Relaxed structures: P-3m1 MgBr2(0001) on R3m InGaZnO4(11-20)

12 cells of MgBr2(0001) on 3 of InGaZnO4(11-20), with [1-210] along [4-40-1]; the film is strained by +0.1% and −3.1% in the plane and +1.2% along its normal. The learned potential PET-MAD placed the film on the substrate, for up to three pairs of terminations. DFT then relaxed up to 6 Å on each side of the interface, with the rest of the substrate held and the rest of the film rigid, and the same atoms of each slab alone.

The interface (72 Br, 33 Ga, 33 In, 36 Mg, 132 O and 33 Zn atoms), relaxed in r2SCAN+rVV10:
339
Lattice="7.6439 8.5737 0 -9.5549 8.5737 0 0 0 50.4" pbc="T T F"
O -1.844 4.18 7.516
O -7.63 7.833 7.546
O -1.897 7.833 7.546
O 3.836 7.833 7.546
O -5.666 12.754 7.516
O 0.067 12.754 7.516
O 0.313 2.14 7.626
O -3.509 10.713 7.626
O 2.224 10.713 7.626
O -3.95 5.733 7.659
O 1.783 5.733 7.659
O -2.039 14.306 7.659
In -3.798 3.436 7.774
In 1.935 3.436 7.774
Ga -2.104 6.018 7.787
Ga 3.629 6.018 7.787
In -1.887 12.01 7.774
Ga -0.193 14.592 7.787
Zn -9.189 8.854 7.885
Zn -3.456 8.854 7.885
Zn 2.277 8.854 7.885
In -0.932 3.05 9.187
O -4.706 8.067 9.154
O 1.027 8.067 9.154
O 6.76 8.067 9.154
Zn -6.638 8.566 9.168
Zn -0.905 8.566 9.168
Zn 4.828 8.566 9.168
O -6.641 10.573 9.186
O -0.909 10.573 9.186
O 4.824 10.573 9.186
In -4.754 11.623 9.187
In 0.979 11.623 9.187
O -6.696 6.097 9.331
Ga -4.809 6.088 9.268
O -0.962 6.097 9.331
Ga 0.924 6.088 9.268
O 4.77 6.097 9.331
Ga -2.898 14.662 9.268
O 0.88 4.138 9.5
O -2.942 12.712 9.5
O 2.791 12.712 9.5
O -0.022 1.94 10.917
In 1.912 2.963 10.943
O -1.945 4.095 10.91
Ga -1.917 6.053 10.948
Ga 3.816 6.053 10.948
O -3.817 6.177 10.925
O 1.916 6.177 10.925
O -7.597 8.072 10.88
O -1.864 8.072 10.88
O 3.869 8.072 10.88
Zn -3.801 8.552 10.937
Zn 1.932 8.552 10.937
O -3.844 10.513 10.917
O 1.889 10.513 10.917
In -1.91 11.536 10.943
In 3.823 11.536 10.943
O -5.767 12.669 10.91
O -0.034 12.669 10.91
Ga -0.006 14.627 10.948
O -1.906 14.751 10.925
Zn -1.89 17.125 10.937
In -0.956 3.033 12.573
O 0.955 4.107 12.573
O -6.688 6.074 12.573
Ga -4.777 6.055 12.573
O -0.956 6.074 12.573
Ga 0.955 6.055 12.573
O 4.777 6.074 12.573
O -4.777 8.024 12.573
O 0.955 8.024 12.573
O 6.688 8.024 12.573
Zn -6.688 8.58 12.573
Zn -0.956 8.58 12.573
Zn 4.777 8.58 12.573
O -6.688 10.547 12.573
O -0.956 10.547 12.573
O 4.777 10.547 12.573
In -4.777 11.607 12.573
In 0.955 11.607 12.573
O -2.867 12.68 12.573
O 2.866 12.68 12.573
Ga -2.867 14.629 12.573
Zn 0 0.006 14.228
O 0 1.974 14.228
In 1.911 3.033 14.228
O -1.911 4.107 14.228
O -3.822 6.074 14.228
Ga -1.911 6.055 14.228
O 1.911 6.074 14.228
Ga 3.822 6.055 14.228
O -7.644 8.024 14.228
O -1.911 8.024 14.228
O 3.822 8.024 14.228
Zn -3.822 8.58 14.228
Zn 1.911 8.58 14.228
O -3.822 10.547 14.228
O 1.911 10.547 14.228
In -1.911 11.607 14.228
In 3.822 11.607 14.228
O -5.733 12.68 14.228
O 0 12.68 14.228
O -1.911 14.647 14.228
Ga 0 14.629 14.228
In -0.956 3.033 15.883
O 0.955 4.107 15.883
O -6.688 6.074 15.883
Ga -4.777 6.055 15.883
O -0.956 6.074 15.883
Ga 0.955 6.055 15.883
O 4.777 6.074 15.883
O -4.777 8.024 15.883
O 0.955 8.024 15.883
O 6.688 8.024 15.883
Zn -6.688 8.58 15.883
Zn -0.956 8.58 15.883
Zn 4.777 8.58 15.883
O -6.688 10.547 15.883
O -0.956 10.547 15.883
O 4.777 10.547 15.883
In -4.777 11.607 15.883
In 0.955 11.607 15.883
O -2.867 12.68 15.883
O 2.866 12.68 15.883
Ga -2.867 14.629 15.883
Zn 0 0.006 17.538
O 0 1.974 17.538
In 1.911 3.033 17.538
O -1.911 4.107 17.538
O -3.822 6.074 17.538
Ga -1.911 6.055 17.538
O 1.911 6.074 17.538
Ga 3.822 6.055 17.538
O -7.644 8.024 17.538
O -1.911 8.024 17.538
O 3.822 8.024 17.538
Zn -3.822 8.58 17.538
Zn 1.911 8.58 17.538
O -3.822 10.547 17.538
O 1.911 10.547 17.538
In -1.911 11.607 17.538
In 3.822 11.607 17.538
O -5.733 12.68 17.538
O 0 12.68 17.538
O -1.911 14.647 17.538
Ga 0 14.629 17.538
In -0.956 3.033 19.193
O 0.955 4.107 19.193
O -6.688 6.074 19.193
Ga -4.777 6.055 19.193
O -0.956 6.074 19.193
Ga 0.955 6.055 19.193
O 4.777 6.074 19.193
O -4.777 8.024 19.193
O 0.955 8.024 19.193
O 6.688 8.024 19.193
Zn -6.688 8.58 19.193
Zn -0.956 8.58 19.193
Zn 4.777 8.58 19.193
O -6.688 10.547 19.193
O -0.956 10.547 19.193
O 4.777 10.547 19.193
In -4.777 11.607 19.193
In 0.955 11.607 19.193
O -2.867 12.68 19.193
O 2.866 12.68 19.193
Ga -2.867 14.629 19.193
O -0.027 1.942 20.849
In 1.91 2.959 20.82
Ga -1.919 6.052 20.819
Ga 3.815 6.054 20.818
O -3.817 6.173 20.839
O 1.915 6.175 20.837
Zn -9.538 8.559 20.828
Zn -3.801 8.56 20.829
Zn 1.93 8.557 20.831
O 1.89 10.516 20.847
In -1.91 11.535 20.822
In 3.825 11.536 20.827
Ga -0.006 14.626 20.813
O -1.907 14.75 20.842
O -1.944 4.095 20.856
O -7.603 8.07 20.882
O -1.869 8.066 20.883
O 3.866 8.066 20.887
O -3.846 10.52 20.854
O -5.767 12.671 20.857
O -0.034 12.668 20.854
O 0.884 4.131 22.268
O -2.935 12.715 22.276
O 2.806 12.704 22.286
O -6.676 6.104 22.415
O -0.965 6.096 22.435
O 4.77 6.092 22.435
Ga -4.794 6.079 22.5
Ga 0.917 6.083 22.484
Ga -2.9 14.663 22.498
In -0.939 3.045 22.57
O -4.698 8.064 22.611
O 1.013 8.064 22.603
O 6.745 8.065 22.608
Zn -6.624 8.579 22.579
Zn -0.915 8.574 22.594
Zn 4.812 8.578 22.601
O -6.644 10.58 22.586
O -0.925 10.575 22.589
O 4.811 10.576 22.601
In -4.758 11.626 22.571
In 0.981 11.607 22.561
Zn -9.19 8.837 23.866
Zn 2.237 8.846 23.903
Zn -3.46 8.857 23.886
Ga -0.181 14.596 23.946
In -3.804 3.427 24.022
In 1.93 3.427 23.991
Ga -2.087 6.008 23.994
Ga 3.623 6.01 23.971
In -1.895 12.009 23.993
O 0.315 2.12 24.118
O -3.931 5.734 24.108
O 1.78 5.736 24.084
O -3.525 10.718 24.146
O 2.2 10.706 24.143
O -2.023 14.329 24.103
O -1.827 4.169 24.244
O -7.612 7.835 24.193
O -1.899 7.833 24.219
O 3.808 7.825 24.211
O 0.067 12.759 24.185
O -5.668 12.753 24.25
Br -5.023 6.893 27.145
Br 1.223 9.02 27.136
Br -6.135 10.462 27.128
Br 3.758 11.886 27.15
Br -0.225 2.614 27.211
Br 2.334 5.454 27.206
Br -1.323 6.163 27.157
Br 4.904 8.329 27.2
Br -2.433 9.764 27.172
Br 0.086 12.605 27.248
Br -3.553 13.316 27.175
Br -1.04 16.171 27.227
Mg -4.524 9.024 28.649
Mg 0.259 4.725 28.722
Mg -3.407 5.485 28.664
Mg 2.828 7.602 28.688
Mg -0.846 8.314 28.662
Mg -8.181 9.748 28.709
Mg 5.39 10.437 28.72
Mg 1.673 11.152 28.696
Mg -1.975 11.891 28.743
Mg -5.621 12.586 28.68
Mg 0.576 14.752 28.734
Mg -3.081 15.455 28.73
Br 1.875 3.304 30.233
Br -1.83 4.033 30.212
Br 4.406 6.155 30.226
Br 0.743 6.884 30.203
Br -2.917 7.599 30.187
Br -6.563 8.319 30.221
Br 3.29 9.745 30.206
Br -0.366 10.423 30.231
Br -4.048 11.145 30.212
Br 2.202 13.301 30.206
Br 6.968 9.025 30.266
Br -1.489 14.02 30.269
Br -0.183 2.561 33.507
Br 2.365 5.419 33.507
Br -1.298 6.133 33.507
Br -4.96 6.848 33.507
Br 4.913 8.277 33.507
Br 1.25 8.991 33.507
Br -2.413 9.706 33.507
Br -6.075 10.42 33.507
Br 3.798 11.849 33.507
Br 0.135 12.563 33.507
Br -3.527 13.278 33.507
Br -0.979 16.136 33.507
Mg 0.3 4.699 35.024
Mg -3.363 5.414 35.024
Mg 2.848 7.557 35.024
Mg -0.815 8.272 35.024
Mg -4.478 8.986 35.024
Mg -8.14 9.701 35.024
Mg 5.396 10.415 35.024
Mg 1.733 11.13 35.024
Mg -1.93 11.844 35.024
Mg -5.593 12.559 35.024
Mg 0.618 14.702 35.024
Mg -3.045 15.417 35.024
Br 1.896 3.266 36.54
Br -1.766 3.981 36.54
Br 4.444 6.124 36.54
Br 0.782 6.838 36.54
Br -2.881 7.553 36.54
Br -6.544 8.267 36.54
Br 6.992 8.982 36.54
Br 3.33 9.696 36.54
Br -0.333 10.411 36.54
Br -3.996 11.125 36.54
Br 2.215 13.269 36.54
Br -1.448 13.983 36.54
Br -0.161 2.544 39.85
Br 2.387 5.402 39.85
Br -1.275 6.116 39.85
Br -4.938 6.83 39.85
Br 4.935 8.259 39.85
Br 1.273 8.974 39.85
Br -2.39 9.688 39.85
Br -6.053 10.403 39.85
Br 3.82 11.832 39.85
Br 0.158 12.546 39.85
Br -3.505 13.261 39.85
Br -0.957 16.119 39.85
Mg 0.326 4.681 41.368
Mg -3.337 5.396 41.368
Mg 2.874 7.539 41.368
Mg -0.789 8.253 41.368
Mg -4.451 8.968 41.368
Mg -8.114 9.682 41.368
Mg 5.422 10.397 41.368
Mg 1.759 11.111 41.368
Mg -1.903 11.826 41.368
Mg -5.566 12.54 41.368
Mg 0.645 14.684 41.368
Mg -3.018 15.398 41.368
Br 1.922 3.245 42.893
Br -1.741 3.959 42.893
Br 4.47 6.103 42.893
Br 0.807 6.817 42.893
Br -2.856 7.532 42.893
Br -6.518 8.246 42.893
Br 7.018 8.96 42.893
Br 3.355 9.675 42.893
Br -0.308 10.389 42.893
Br -3.97 11.104 42.893
Br 2.24 13.247 42.893
Br -1.422 13.962 42.893

The strained slab of P-3m1 MgBr2(0001) alone (72 Br and 36 Mg atoms), relaxed in r2SCAN+rVV10:
108
Lattice="7.6439 8.5737 0 -9.5549 8.5737 0 0 0 28.8" pbc="T T F"
Br -0.215 2.59 6.54
Br 2.333 5.448 6.54
Br -1.329 6.162 6.539
Br -4.992 6.877 6.539
Br 4.882 8.306 6.539
Br 1.22 9.019 6.54
Br -2.445 9.735 6.54
Br -6.106 10.449 6.54
Br 3.767 11.879 6.539
Br 0.106 12.591 6.54
Br -3.557 13.306 6.54
Br -1.01 16.163 6.541
Mg 0.268 4.729 8.064
Mg -3.394 5.444 8.064
Mg 2.817 7.588 8.064
Mg -0.847 8.3 8.064
Mg -4.509 9.015 8.064
Mg -8.172 9.729 8.064
Mg 5.364 10.445 8.065
Mg 1.702 11.157 8.064
Mg -1.96 11.872 8.064
Mg -5.624 12.588 8.063
Mg 0.588 14.73 8.064
Mg -3.075 15.445 8.063
Br 1.87 3.291 9.581
Br -1.794 4.005 9.581
Br 4.418 6.149 9.58
Br 0.755 6.864 9.582
Br -2.908 7.578 9.582
Br -6.572 8.292 9.581
Br 6.965 9.006 9.581
Br 3.303 9.721 9.584
Br -0.359 10.434 9.582
Br -4.021 11.15 9.581
Br 2.188 13.293 9.582
Br -1.475 14.009 9.581
Br -0.176 2.552 12.875
Br 2.372 5.41 12.875
Br -1.291 6.124 12.875
Br -4.953 6.839 12.875
Br 4.92 8.268 12.875
Br 1.257 8.982 12.875
Br -2.405 9.697 12.875
Br -6.068 10.411 12.875
Br 3.805 11.84 12.875
Br 0.143 12.555 12.875
Br -3.52 13.269 12.875
Br -0.972 16.127 12.875
Mg 0.307 4.691 14.392
Mg -3.356 5.405 14.392
Mg 2.855 7.548 14.392
Mg -0.808 8.263 14.392
Mg -4.471 8.977 14.392
Mg -8.133 9.692 14.392
Mg 5.403 10.406 14.392
Mg 1.74 11.121 14.392
Mg -1.923 11.835 14.392
Mg -5.585 12.55 14.392
Mg 0.625 14.693 14.392
Mg -3.037 15.408 14.392
Br 1.904 3.257 15.908
Br -1.759 3.972 15.908
Br 4.452 6.115 15.908
Br 0.789 6.83 15.908
Br -2.874 7.544 15.908
Br -6.537 8.258 15.908
Br 7 8.973 15.908
Br 3.337 9.688 15.908
Br -0.326 10.402 15.908
Br -3.989 11.116 15.908
Br 2.222 13.26 15.908
Br -1.441 13.974 15.908
Br -0.154 2.535 19.218
Br 2.394 5.393 19.218
Br -1.268 6.107 19.218
Br -4.931 6.822 19.218
Br 4.942 8.251 19.218
Br 1.28 8.965 19.218
Br -2.383 9.68 19.218
Br -6.046 10.394 19.218
Br 3.828 11.823 19.218
Br 0.165 12.538 19.218
Br -3.498 13.252 19.218
Br -0.95 16.11 19.218
Mg 0.333 4.672 20.736
Mg -3.33 5.387 20.736
Mg 2.881 7.53 20.736
Mg -0.782 8.245 20.736
Mg -4.444 8.959 20.736
Mg -8.107 9.674 20.736
Mg 5.429 10.388 20.736
Mg 1.766 11.102 20.736
Mg -1.896 11.817 20.736
Mg -5.559 12.532 20.736
Mg 0.652 14.675 20.736
Mg -3.011 15.389 20.736
Br 1.929 3.236 22.261
Br -1.734 3.95 22.261
Br 4.477 6.094 22.261
Br 0.814 6.808 22.261
Br -2.849 7.523 22.261
Br -6.511 8.237 22.261
Br 7.025 8.952 22.261
Br 3.362 9.666 22.261
Br -0.301 10.381 22.261
Br -3.963 11.095 22.261
Br 2.247 13.239 22.261
Br -1.415 13.953 22.261
